Relaxed structures: Pm-3m LaAlO3(100) on Cmc21 Bi2SiO5(100)

4 cells of LaAlO3(100) on 2 of Bi2SiO5(100), with [001] along [01-1]; the film is strained by +2.4% and −0.5% in the plane and −0.5% along its normal. The learned potential PET-MAD placed the film on the substrate, for up to three pairs of terminations. DFT then relaxed up to 6 Å on each side of the interface, with the rest of the substrate held and the rest of the film rigid, and the same atoms of each slab alone.

The interface (20 Al, 24 Bi, 20 La, 120 O and 12 Si atoms), relaxed in r2SCAN+rVV10:
196
Lattice="5.3101 5.467 0 -5.3101 5.467 0 0 0 56" pbc="T T F"
O -3.634 4.925 6.841
O 1.677 4.925 6.841
O -0.978 6.012 6.84
O 4.332 6.012 6.84
Bi -0.081 4.471 7.827
Bi -2.734 6.464 7.829
Bi 2.576 6.464 7.829
Bi -0.081 9.938 7.827
O 0.497 0.622 9.265
O -2.156 4.852 9.267
O 3.154 4.851 9.267
O 0.497 6.089 9.265
O -1.17 2.574 10.171
O 1.484 2.9 10.171
O -1.17 8.041 10.171
O 1.484 8.367 10.171
Si 0.269 1.761 10.383
Si -2.386 3.71 10.383
Si 2.924 3.71 10.383
Si 0.269 7.228 10.383
O 0.339 1.185 11.889
O -2.316 4.289 11.887
O 2.995 4.289 11.887
O 0.339 6.652 11.889
Bi 0.021 4.256 12.902
Bi -2.634 6.678 12.902
Bi 2.676 6.678 12.902
Bi 0.021 9.723 12.902
O 1.451 2.681 14.196
O -1.204 2.786 14.196
O -3.86 5.415 14.184
O 1.451 5.415 14.184
O -1.204 5.519 14.184
O 4.106 5.519 14.184
O 1.451 8.148 14.196
O -1.204 8.253 14.196
Bi 0.021 1.523 15.479
Bi -2.634 3.944 15.479
Bi 2.676 3.944 15.479
Bi 0.021 6.99 15.479
O 0.392 3.684 16.585
O -2.263 7.25 16.585
O 3.047 7.25 16.585
O 0.392 9.151 16.585
Si 0.284 4.488 17.974
O -1.133 5.337 17.974
O 4.177 5.337 17.974
O -3.788 5.597 17.974
O 1.522 5.597 17.974
Si -2.372 6.446 17.974
Si 2.939 6.446 17.974
Si 0.284 9.955 17.974
O 0.392 3.684 19.363
O -2.263 7.25 19.363
O 3.047 7.25 19.363
O 0.392 9.151 19.363
Bi 0.021 1.523 20.469
Bi -2.634 3.944 20.469
Bi 2.676 3.944 20.469
Bi 0.021 6.99 20.469
O 1.451 2.681 21.752
O -1.204 2.786 21.752
O -3.86 5.415 21.763
O 1.451 5.415 21.763
O -1.204 5.519 21.763
O 4.106 5.519 21.763
O 1.451 8.148 21.752
O -1.204 8.253 21.752
Bi 0.021 4.256 23.046
Bi -2.634 6.678 23.046
Bi 2.676 6.678 23.046
Bi 0.021 9.723 23.046
O 0.16 1.057 23.994
O 0.362 6.666 24.033
O -2.268 4.4 24.091
O 3.017 4.361 24.19
Si 0.204 1.647 25.493
O 1.57 2.581 25.545
Si 0.335 7.293 25.517
Si 2.898 3.57 25.591
Si -2.34 3.735 25.554
O -1.086 2.67 25.742
O 1.547 8.411 25.723
O -1.096 8.045 25.769
O 0.342 0.533 26.647
O 0.648 6.195 26.643
O -2.118 4.835 26.752
O 2.707 4.396 26.95
Bi 0.009 4.778 27.984
Bi -3.255 6.2 28.04
Bi 3.947 4.52 28.74
O -3.797 4.423 28.947
O -0.971 6.421 28.875
Bi 1.861 7.581 28.921
O 3.965 6.678 29.061
O 1.851 5.138 29.35
O 3.08 3.186 30.576
O 0.41 8.146 30.616
O -2.393 2.857 30.698
Al -1.06 6.903 30.705
Al -0.9 1.64 30.757
Al -3.793 4.392 30.794
O 0.365 2.833 30.894
Al 1.479 4.183 30.855
O 0.029 0.036 30.963
O -2.538 5.755 30.984
O 0.19 5.54 31.186
O -1.294 1.493 32.592
La -1.154 4.266 32.627
O 1.821 4.291 32.642
O -3.751 4.148 32.658
La -3.7 6.997 32.674
La 1.491 7.042 32.683
O -1.152 7.197 32.656
La -1.059 9.694 32.706
O 0.176 2.959 34.447
Al -1.122 1.532 34.525
Al 1.578 4.276 34.539
O -2.377 5.584 34.51
O -5.025 5.696 34.495
O 0.268 5.679 34.477
Al -1.11 7.013 34.547
O -2.472 2.855 34.602
Al -3.743 4.259 34.554
O 2.939 5.585 34.612
O -2.491 8.306 34.629
O 0.191 8.411 34.58
O -1.099 1.536 36.423
O -3.754 4.27 36.423
La -1.099 4.27 36.423
O 1.556 4.27 36.423
La -3.754 7.003 36.423
O -1.099 7.003 36.423
La 1.556 7.003 36.423
La -1.099 9.737 36.423
Al -1.099 1.536 38.302
O -2.426 2.903 38.302
O 0.229 2.903 38.302
Al -3.754 4.27 38.302
Al 1.556 4.27 38.302
O -5.081 5.637 38.302
O -2.426 5.637 38.302
O 0.229 5.637 38.302
O 2.884 5.637 38.302
Al -1.099 7.003 38.302
O -2.426 8.37 38.302
O 0.229 8.37 38.302
O -1.099 1.536 40.181
O -3.754 4.27 40.181
La -1.099 4.27 40.181
O 1.556 4.27 40.181
La -3.754 7.003 40.181
O -1.099 7.003 40.181
La 1.556 7.003 40.181
La -1.099 9.737 40.181
Al -1.099 1.536 42.06
O -2.426 2.903 42.06
O 0.229 2.903 42.06
Al -3.754 4.27 42.06
Al 1.556 4.27 42.06
O -5.081 5.637 42.06
O -2.426 5.637 42.06
O 0.229 5.637 42.06
O 2.884 5.637 42.06
Al -1.099 7.003 42.06
O -2.426 8.37 42.06
O 0.229 8.37 42.06
O -1.181 1.445 43.941
O -3.742 4.298 43.936
La -1.121 4.308 43.916
O 1.631 4.372 43.939
La -3.74 6.979 43.9
O -1.108 6.967 43.932
La 1.552 7.008 43.934
La -1.089 9.735 43.96
O 0.27 2.861 45.573
O 0.299 8.297 45.728
Al -1.092 1.562 45.806
O -2.356 2.986 45.815
Al 1.548 4.253 45.8
O -5.129 5.603 45.825
O 0.157 5.553 45.824
O -2.478 5.687 45.809
Al -1.09 7.037 45.842
O -2.389 8.399 45.779
Al -3.796 4.271 45.853
O 2.795 5.731 46.044
La -1.068 4.261 47.528
La -3.751 7.038 47.494
O -0.818 1.741 47.677
O 1.401 3.937 47.669
O -3.662 4.252 47.784
O -1.094 6.91 47.771
La 1.399 7.22 47.768
La 3.789 4.751 47.998
O 2.532 5.966 49.175

The strained slab of Pm-3m LaAlO3(100) alone (20 Al, 20 La and 60 O atoms), relaxed in r2SCAN+rVV10:
100
Lattice="5.3101 5.467 0 -5.3101 5.467 0 0 0 32" pbc="T T F"
O 0.038 0.164 6.796
O -2.427 2.745 6.814
O 2.888 3.051 6.814
O -2.425 5.632 6.819
O 0.422 5.63 6.796
Al -3.768 4.239 6.852
Al -1.085 7.027 6.852
O 0.231 8.365 6.9
Al -0.971 1.671 6.963
Al 1.432 4.123 6.963
O 0.231 2.897 7.112
La 1.518 7.043 8.65
O -1.284 1.323 8.688
O -3.721 4.31 8.681
La -1.142 4.338 8.661
O 1.744 4.47 8.688
La -3.709 6.927 8.665
O -1.13 6.952 8.681
La -1.059 9.689 8.652
O 0.228 2.9 10.432
O 0.227 8.367 10.525
Al -1.121 1.508 10.564
O -2.42 2.911 10.554
Al -3.748 4.267 10.581
Al 1.58 4.287 10.564
O -5.061 5.641 10.56
O -2.422 5.628 10.587
O 0.217 5.626 10.561
Al -1.102 6.994 10.581
O -2.436 8.344 10.553
O 2.889 5.627 10.708
O -1.098 1.531 12.44
O -3.753 4.264 12.44
La -1.098 4.264 12.44
O 1.557 4.264 12.44
La -3.753 6.998 12.44
O -1.098 6.998 12.44
La 1.557 6.998 12.44
La -1.098 9.731 12.44
Al -1.098 1.531 14.319
O -2.425 2.897 14.319
O 0.23 2.897 14.319
Al -3.753 4.264 14.319
Al 1.557 4.264 14.319
O -5.08 5.631 14.319
O -2.425 5.631 14.319
O 0.23 5.631 14.319
O 2.885 5.631 14.319
Al -1.098 6.998 14.319
O -2.425 8.364 14.319
O 0.23 8.364 14.319
O -1.098 1.531 16.198
O -3.753 4.264 16.198
La -1.098 4.264 16.198
O 1.557 4.264 16.198
La -3.753 6.998 16.198
O -1.098 6.998 16.198
La 1.557 6.998 16.198
La -1.098 9.731 16.198
Al -1.098 1.531 18.076
O -2.425 2.897 18.076
O 0.23 2.897 18.076
Al -3.753 4.264 18.076
Al 1.557 4.264 18.076
O -5.08 5.631 18.076
O -2.425 5.631 18.076
O 0.23 5.631 18.076
O 2.885 5.631 18.076
Al -1.098 6.998 18.076
O -2.425 8.364 18.076
O 0.23 8.364 18.076
La -1.12 4.303 19.933
La -3.739 6.973 19.917
O -1.107 6.961 19.949
O -1.18 1.439 19.958
O -3.741 4.292 19.953
O 1.632 4.366 19.955
La 1.553 7.002 19.951
La -1.087 9.729 19.977
O 0.272 2.855 21.59
O 0.3 8.291 21.745
Al -1.091 1.556 21.822
O -2.355 2.98 21.831
Al 1.549 4.247 21.816
O 0.159 5.548 21.841
O -5.128 5.597 21.841
O -2.477 5.681 21.826
O -2.388 8.393 21.796
Al -3.795 4.265 21.87
Al -1.088 7.031 21.859
O 2.796 5.725 22.061
La -1.066 4.255 23.545
La -3.749 7.032 23.511
O -0.817 1.735 23.694
O 1.402 3.931 23.686
O -3.661 4.246 23.801
O -1.093 6.904 23.788
La 1.4 7.214 23.785
La 3.79 4.745 24.015
O 2.533 5.96 25.192

The interface (20 Al, 24 Bi, 20 La, 120 O and 12 Si atoms), relaxed in r2SCAN+rVV10:
196
Lattice="5.3101 5.467 0 -5.3101 5.467 0 0 0 56" pbc="T T F"
O -3.634 4.925 7.459
O 1.677 4.925 7.459
O -0.978 6.012 7.459
O 4.332 6.012 7.459
Bi -0.081 4.471 8.446
Bi -2.734 6.464 8.448
Bi 2.576 6.464 8.448
Bi -0.081 9.938 8.446
O 0.497 0.622 9.883
O -2.156 4.852 9.886
O 3.154 4.851 9.886
O 0.497 6.089 9.883
O -1.17 2.574 10.79
O 1.484 2.9 10.79
O -1.17 8.041 10.79
O 1.484 8.367 10.79
Si 0.269 1.761 11.002
Si -2.386 3.71 11.002
Si 2.924 3.71 11.002
Si 0.269 7.228 11.002
O 0.339 1.185 12.508
O -2.316 4.289 12.505
O 2.995 4.289 12.505
O 0.339 6.652 12.508
Bi 0.021 4.256 13.52
Bi -2.634 6.678 13.52
Bi 2.676 6.678 13.52
Bi 0.021 9.723 13.52
O 1.451 2.681 14.815
O -1.204 2.786 14.815
O -3.86 5.415 14.803
O 1.451 5.415 14.803
O -1.204 5.519 14.803
O 4.106 5.519 14.803
O 1.451 8.148 14.815
O -1.204 8.253 14.815
Bi 0.021 1.523 16.098
Bi -2.634 3.944 16.098
Bi 2.676 3.944 16.098
Bi 0.021 6.99 16.098
O 0.392 3.684 17.203
O -2.263 7.25 17.203
O 3.047 7.25 17.203
O 0.392 9.151 17.203
Si 0.284 4.488 18.593
O -1.133 5.337 18.593
O 4.177 5.337 18.593
O -3.788 5.597 18.593
O 1.522 5.597 18.593
Si -2.372 6.446 18.593
Si 2.939 6.446 18.593
Si 0.284 9.955 18.593
O 0.392 3.684 19.982
O -2.263 7.25 19.982
O 3.047 7.25 19.982
O 0.392 9.151 19.982
Bi 0.021 1.523 21.088
Bi -2.634 3.944 21.088
Bi 2.676 3.944 21.088
Bi 0.021 6.99 21.088
O 1.451 2.681 22.37
O -1.204 2.786 22.37
O -3.86 5.415 22.382
O 1.451 5.415 22.382
O -1.204 5.519 22.382
O 4.106 5.519 22.382
O 1.451 8.148 22.37
O -1.204 8.253 22.37
Bi 0.021 4.256 23.665
Bi -2.634 6.678 23.665
Bi 2.676 6.678 23.665
Bi 0.021 9.723 23.665
O -2.272 4.477 24.749
O 2.946 4.486 24.736
O 0.37 0.986 24.754
O 0.434 6.444 24.765
Si 2.921 3.7 26.138
O -1.144 8.086 26.067
Si 0.264 1.745 26.163
O -1.141 2.605 26.226
Si -2.371 3.735 26.174
Si 0.268 7.24 26.156
O 1.501 8.376 26.221
O 1.513 2.829 26.262
O 0.325 0.82 27.495
O 3.146 4.545 27.491
O -2.219 4.63 27.504
O 0.284 6.44 27.536
Bi 0.086 9.893 28.604
Bi -0.12 4.365 28.703
Bi 2.765 6.615 28.657
Bi -2.605 6.77 28.882
O -1.342 2.787 29.744
O -3.855 5.415 29.858
O 4.1 5.443 29.851
O 1.426 5.548 29.889
O -1.201 5.66 29.952
O -2.844 7.637 30.827
La 0.037 1.526 31.529
La -2.515 4.022 31.569
La 2.711 4.314 31.624
O 0.203 9.158 31.569
O 0.166 3.947 31.709
La 0.169 6.799 31.693
O 2.648 7.045 31.742
O -3.867 5.536 33.297
O -1.278 5.516 33.351
O 4.104 5.466 33.395
Al 0.116 9.542 33.441
Al 0.113 4.075 33.533
O -1.252 8.157 33.549
O -1.212 2.741 33.641
O 1.463 2.715 33.632
O 1.413 5.494 33.556
Al 2.759 6.888 33.562
Al -2.572 6.85 33.652
O 1.439 8.237 33.75
La 0.084 1.344 35.4
La -2.552 4.097 35.421
La 2.772 4.138 35.4
O 0.072 4.187 35.404
O -2.545 6.727 35.439
La 0.116 6.829 35.42
O 2.802 6.75 35.425
O 0.073 9.682 35.378
O -1.224 2.735 37.292
O 1.431 2.735 37.292
Al 0.103 4.102 37.292
O -3.879 5.469 37.292
O -1.224 5.469 37.292
O 1.431 5.469 37.292
O 4.086 5.468 37.292
Al -2.552 6.835 37.292
Al 2.758 6.835 37.292
O -1.224 8.202 37.292
O 1.431 8.202 37.292
Al 0.103 9.569 37.292
La 0.103 1.368 39.171
La -2.552 4.102 39.171
O 0.103 4.102 39.171
La 2.758 4.102 39.171
O -2.552 6.835 39.171
La 0.103 6.835 39.171
O 2.758 6.835 39.171
O 0.103 9.569 39.171
O -1.224 2.735 41.05
O 1.431 2.735 41.05
Al 0.103 4.102 41.05
O -3.879 5.469 41.05
O -1.224 5.469 41.05
O 1.431 5.469 41.05
O 4.086 5.468 41.05
Al -2.552 6.835 41.05
Al 2.758 6.835 41.05
O -1.224 8.202 41.05
O 1.431 8.202 41.05
Al 0.103 9.569 41.05
La 0.103 1.368 42.929
La -2.552 4.102 42.929
O 0.103 4.102 42.929
La 2.758 4.102 42.929
O -2.552 6.835 42.929
La 0.103 6.835 42.929
O 2.758 6.835 42.929
O 0.103 9.569 42.929
O -1.221 2.73 44.648
O 1.447 2.739 44.799
Al 0.082 4.078 44.797
O -3.878 5.466 44.833
O -1.219 5.483 44.805
O 4.08 5.45 44.805
Al -2.546 6.837 44.779
Al 2.781 6.856 44.797
O -1.222 8.199 44.772
O 1.417 8.197 44.797
Al 0.1 9.564 44.779
O 1.432 5.465 44.924
La 0.147 1.324 46.702
O -0.085 3.891 46.667
La 2.805 4.029 46.691
La -2.595 4.153 46.704
O -2.519 6.877 46.675
La 0.057 6.916 46.693
O 2.946 7.041 46.666
O 0.071 9.521 46.676
O 1.432 5.468 48.247
Al 0.23 4.243 48.389
Al 2.632 6.696 48.39
O -1.225 5.321 48.548
O -3.878 5.468 48.471
O 4.089 5.618 48.547
Al -2.565 6.81 48.505
O -1.223 8.201 48.548
Al 0.119 9.594 48.506
O 1.246 2.735 48.561
O 1.614 8.202 48.561

The strained slab of Pm-3m LaAlO3(100) alone (20 Al, 20 La and 60 O atoms), relaxed in r2SCAN+rVV10:
100
Lattice="5.3101 5.467 0 -5.3101 5.467 0 0 0 32" pbc="T T F"
O -1.522 3.014 6.82
La -0.268 1.788 8.018
La -2.688 4.279 8.192
O -2.472 6.816 8.177
O 0.104 9.49 8.188
O 0.396 4.326 8.3
O 2.585 6.485 8.309
La 0.142 6.796 8.449
La 2.787 4.109 8.477
O -1.313 2.825 9.929
O 1.383 2.692 10.138
Al -2.594 6.824 10.113
O 1.363 8.115 10.141
Al 0.122 9.596 10.126
Al 0.116 4.124 10.166
O -3.809 5.391 10.231
O -1.155 5.545 10.157
O 4.129 5.497 10.188
Al 2.749 6.809 10.173
O -1.276 8.251 10.165
O 1.472 5.424 10.421
La 0.12 1.35 12.023
O 0.021 4 12.034
La -2.548 4.088 12.046
O -2.54 6.856 12.038
O 2.841 6.936 12.036
O 0.1 9.53 12.042
La 2.777 4.068 12.082
La 0.09 6.851 12.069
O -1.219 2.726 13.924
O 1.436 2.726 13.924
Al 0.108 4.093 13.924
O -3.874 5.46 13.924
O -1.219 5.46 13.924
O 1.436 5.46 13.924
O 4.091 5.46 13.924
Al -2.547 6.826 13.924
Al 2.763 6.826 13.924
O -1.219 8.193 13.924
O 1.436 8.193 13.924
Al 0.108 9.56 13.924
La 0.108 1.359 15.803
La -2.547 4.093 15.803
O 0.108 4.093 15.803
La 2.763 4.093 15.803
O -2.547 6.826 15.803
La 0.108 6.826 15.803
O 2.763 6.826 15.803
O 0.108 9.56 15.803
O -1.219 2.726 17.681
O 1.436 2.726 17.681
Al 0.108 4.093 17.681
O -3.874 5.46 17.681
O -1.219 5.46 17.681
O 1.436 5.46 17.681
O 4.091 5.46 17.681
Al -2.547 6.826 17.681
Al 2.763 6.826 17.681
O -1.219 8.193 17.681
O 1.436 8.193 17.681
Al 0.108 9.56 17.681
La 0.108 1.359 19.56
La -2.547 4.093 19.56
O 0.108 4.093 19.56
La 2.763 4.093 19.56
O -2.547 6.826 19.56
La 0.108 6.826 19.56
O 2.763 6.826 19.56
O 0.108 9.56 19.56
O -1.216 2.721 21.279
O 1.452 2.73 21.43
Al 0.087 4.069 21.428
O 4.085 5.441 21.436
O -1.214 5.474 21.436
Al -2.542 6.828 21.41
Al 2.785 6.847 21.428
O -1.217 8.19 21.403
O 1.421 8.188 21.428
Al 0.104 9.555 21.41
O -3.873 5.457 21.464
O 1.437 5.456 21.555
La 0.152 1.315 23.334
O -0.08 3.882 23.299
La 2.81 4.02 23.322
La -2.59 4.144 23.335
O -2.514 6.869 23.307
La 0.061 6.907 23.324
O 2.951 7.032 23.298
O 0.076 9.513 23.307
O 1.436 5.459 24.878
Al 0.234 4.234 25.02
Al 2.637 6.687 25.022
O -3.873 5.459 25.103
Al -2.56 6.801 25.136
Al 0.124 9.585 25.137
O 1.251 2.726 25.192
O -1.221 5.312 25.179
O 4.094 5.609 25.178
O -1.219 8.192 25.18
O 1.619 8.193 25.192

The interface (20 Al, 24 Bi, 20 La, 120 O and 12 Si atoms), relaxed in r2SCAN+rVV10:
196
Lattice="5.3101 5.467 0 -5.3101 5.467 0 0 0 56" pbc="T T F"
O -3.634 4.925 6.564
O 1.677 4.925 6.564
O -0.978 6.012 6.563
O 4.332 6.012 6.563
Bi -0.081 4.471 7.551
Bi -2.734 6.464 7.552
Bi 2.576 6.464 7.552
Bi -0.081 9.938 7.551
O 0.497 0.622 8.988
O -2.156 4.852 8.99
O 3.154 4.851 8.99
O 0.497 6.089 8.988
O -1.17 2.574 9.894
O 1.484 2.9 9.894
O -1.17 8.041 9.894
O 1.484 8.367 9.894
Si 0.269 1.761 10.106
Si -2.386 3.71 10.106
Si 2.924 3.71 10.106
Si 0.269 7.228 10.106
O 0.339 1.185 11.612
O -2.316 4.289 11.61
O 2.995 4.289 11.61
O 0.339 6.652 11.612
Bi 0.021 4.256 12.625
Bi -2.634 6.678 12.625
Bi 2.676 6.678 12.625
Bi 0.021 9.723 12.625
O 1.451 2.681 13.919
O -1.204 2.786 13.919
O -3.86 5.415 13.908
O 1.451 5.415 13.908
O -1.204 5.519 13.908
O 4.106 5.519 13.908
O 1.451 8.148 13.919
O -1.204 8.253 13.919
Bi 0.021 1.523 15.202
Bi -2.634 3.944 15.202
Bi 2.676 3.944 15.202
Bi 0.021 6.99 15.202
O 0.392 3.684 16.308
O -2.263 7.25 16.308
O 3.047 7.25 16.308
O 0.392 9.151 16.308
Si 0.284 4.488 17.697
O -1.133 5.337 17.697
O 4.177 5.337 17.697
O -3.788 5.597 17.697
O 1.522 5.597 17.697
Si -2.372 6.446 17.697
Si 2.939 6.446 17.697
Si 0.284 9.955 17.697
O 0.392 3.684 19.086
O -2.263 7.25 19.086
O 3.047 7.25 19.086
O 0.392 9.151 19.086
Bi 0.021 1.523 20.192
Bi -2.634 3.944 20.192
Bi 2.676 3.944 20.192
Bi 0.021 6.99 20.192
O 1.451 2.681 21.475
O -1.204 2.786 21.475
O -3.86 5.415 21.487
O 1.451 5.415 21.487
O -1.204 5.519 21.487
O 4.106 5.519 21.487
O 1.451 8.148 21.475
O -1.204 8.253 21.475
Bi 0.021 4.256 22.769
Bi -2.634 6.678 22.769
Bi 2.676 6.678 22.769
Bi 0.021 9.723 22.769
O -2.312 4.452 23.734
O 2.955 4.445 23.824
O 0.393 0.941 23.866
O 0.407 6.441 24.002
O -1.053 2.705 25.197
Si 2.931 3.679 25.23
Si -2.326 3.775 25.199
Si 0.271 1.712 25.275
Si 0.329 7.333 25.339
O -1.024 8.255 25.34
O 1.618 8.353 25.349
O 1.617 2.692 25.353
O -2.081 4.789 26.413
O 0.092 0.854 26.62
O 2.837 4.616 26.556
O 0.324 6.581 26.772
Bi 0.332 4.548 27.384
Bi 3.37 6.287 27.75
Bi -3.086 5.365 28.427
O 1.436 8.893 28.527
Bi -0.635 8.643 28.732
O -1.181 4.329 28.892
O 1.533 5.422 28.96
O 4.562 5.227 29.084
O -2.788 5.284 30.638
O -0.123 7.942 30.625
La -0.187 5.402 30.84
La 2.401 8.242 30.824
O -1.373 3.827 32.291
O 1.298 6.658 32.349
O 1.153 4.044 32.443
Al -2.929 5.483 32.452
O 3.83 6.731 32.457
Al -0.263 8.155 32.499
O -1.406 6.623 32.63
O 1.236 9.366 32.565
Al -0.1 2.558 32.686
O 3.811 3.991 32.723
Al 2.578 5.313 32.67
O 1.167 1.3 32.754
O -2.753 5.232 34.379
O -0.079 8.019 34.399
La -2.78 8.071 34.394
La 2.488 8.097 34.434
La -0.119 10.777 34.381
O -0.21 2.715 34.462
La -0.171 5.368 34.455
O 2.454 5.408 34.459
O 1.164 1.212 36.258
Al -0.146 2.614 36.317
O 1.215 3.948 36.324
O -1.453 4.012 36.35
O 3.867 3.996 36.273
Al -2.803 5.335 36.295
Al 2.512 5.347 36.316
O -1.501 6.733 36.273
O 1.152 6.689 36.338
O 3.821 6.733 36.313
Al -0.143 8.075 36.301
O 1.202 9.418 36.299
O -0.146 2.61 38.181
La 2.509 2.61 38.181
O -2.801 5.344 38.181
La -0.146 5.344 38.181
O 2.509 5.344 38.181
La 5.165 5.344 38.181
O -0.146 8.077 38.181
La 2.509 8.077 38.181
O 1.182 1.243 40.06
Al -0.146 2.61 40.06
O -1.473 3.977 40.06
O 1.182 3.977 40.06
O 3.837 3.977 40.06
Al -2.801 5.344 40.06
Al 2.509 5.344 40.06
O -1.473 6.71 40.06
O 1.182 6.71 40.06
O 3.837 6.71 40.06
Al -0.146 8.077 40.06
O 1.182 9.444 40.06
O -0.146 2.61 41.939
La 2.509 2.61 41.939
O -2.801 5.344 41.939
La -0.146 5.344 41.939
O 2.509 5.344 41.939
La 5.165 5.344 41.939
O -0.146 8.077 41.939
La 2.509 8.077 41.939
O 1.182 1.243 43.818
Al -0.146 2.61 43.818
O -1.473 3.977 43.818
O 1.182 3.977 43.818
O 3.837 3.977 43.818
Al -2.801 5.344 43.818
Al 2.509 5.344 43.818
O -1.473 6.71 43.818
O 1.182 6.71 43.818
O 3.837 6.71 43.818
Al -0.146 8.077 43.818
O 1.182 9.444 43.818
O -0.119 2.572 45.711
La 2.486 2.64 45.692
La -0.126 5.327 45.726
O 2.538 5.304 45.71
O -2.823 5.377 45.665
La 5.139 5.372 45.693
O -0.171 8.11 45.664
La 2.53 8.063 45.728
O -1.501 4.017 47.411
O 1.152 6.748 47.408
O 1.216 3.935 47.5
Al -2.756 5.307 47.458
O 3.87 6.67 47.5
Al -0.101 8.04 47.457
Al -0.274 2.734 47.644
Al 2.381 5.466 47.643
O -4.053 6.616 47.649
O -1.396 9.352 47.648
O -1.521 6.773 47.779
O 1.136 9.502 47.776
La 2.285 2.882 49.255
La 4.939 5.616 49.255
O 0.048 2.408 49.466
O 2.702 5.141 49.466

The strained slab of Pm-3m LaAlO3(100) alone (20 Al, 20 La and 60 O atoms), relaxed in r2SCAN+rVV10:
100
Lattice="5.3101 5.467 0 -5.3101 5.467 0 0 0 32" pbc="T T F"
O -2.586 5.113 6.57
O 0.068 7.847 6.569
La -0.348 5.574 6.813
La 2.307 8.307 6.813
O 1.126 4.046 8.293
O 3.783 6.777 8.293
O -1.397 3.881 8.41
Al -2.923 5.452 8.394
O 1.26 6.616 8.41
Al -0.268 8.186 8.394
O -1.438 6.659 8.537
O 1.215 9.394 8.536
O 1.153 1.279 8.619
Al -0.102 2.571 8.602
O 3.806 4.01 8.619
Al 2.553 5.304 8.602
O -2.771 5.295 10.327
La -2.777 8.049 10.322
O -0.115 8.029 10.327
La -0.121 10.782 10.321
O -0.163 2.64 10.393
La -0.165 5.359 10.379
O 2.492 5.374 10.393
La 2.491 8.092 10.378
O 1.185 1.225 12.227
O 1.193 3.965 12.247
O 3.85 3.969 12.227
Al -2.801 5.337 12.231
O -1.478 6.708 12.218
O 3.838 6.709 12.248
Al -0.146 8.07 12.231
O 1.187 9.431 12.219
Al -0.138 2.602 12.251
O -1.469 3.98 12.257
Al 2.517 5.335 12.251
O 1.176 6.703 12.258
O -0.142 2.603 14.115
La 2.513 2.603 14.115
O -2.797 5.336 14.115
La -0.142 5.336 14.115
O 2.513 5.336 14.115
La 5.168 5.336 14.115
O -0.142 8.07 14.115
La 2.513 8.07 14.115
O 1.186 1.236 15.993
Al -0.142 2.603 15.993
O -1.469 3.969 15.993
O 1.186 3.969 15.993
O 3.841 3.969 15.993
Al -2.797 5.336 15.993
Al 2.513 5.336 15.993
O -1.469 6.703 15.993
O 1.186 6.703 15.993
O 3.841 6.703 15.993
Al -0.142 8.07 15.993
O 1.186 9.436 15.993
O -0.142 2.603 17.872
La 2.513 2.603 17.872
O -2.797 5.336 17.872
La -0.142 5.336 17.872
O 2.513 5.336 17.872
La 5.168 5.336 17.872
O -0.142 8.07 17.872
La 2.513 8.07 17.872
O 1.186 1.236 19.751
Al -0.142 2.603 19.751
O -1.469 3.969 19.751
O 1.186 3.969 19.751
O 3.841 3.969 19.751
Al -2.797 5.336 19.751
Al 2.513 5.336 19.751
O -1.469 6.703 19.751
O 1.186 6.703 19.751
O 3.841 6.703 19.751
Al -0.142 8.07 19.751
O 1.186 9.436 19.751
O -0.115 2.565 21.644
La 2.49 2.633 21.625
O 2.542 5.296 21.644
O -2.819 5.369 21.598
La 5.143 5.365 21.626
O -0.167 8.103 21.598
La -0.122 5.319 21.659
La 2.534 8.055 21.661
O -1.497 4.01 23.344
O 1.156 6.741 23.342
O 1.22 3.927 23.434
Al -2.752 5.3 23.392
O 3.874 6.663 23.434
Al -0.097 8.033 23.391
Al -0.27 2.726 23.577
Al 2.385 5.459 23.577
O -4.049 6.608 23.583
O -1.392 9.345 23.581
O -1.517 6.766 23.713
O 1.14 9.495 23.709
La 2.289 2.874 25.188
La 4.943 5.608 25.189
O 0.052 2.4 25.399
O 2.706 5.134 25.399
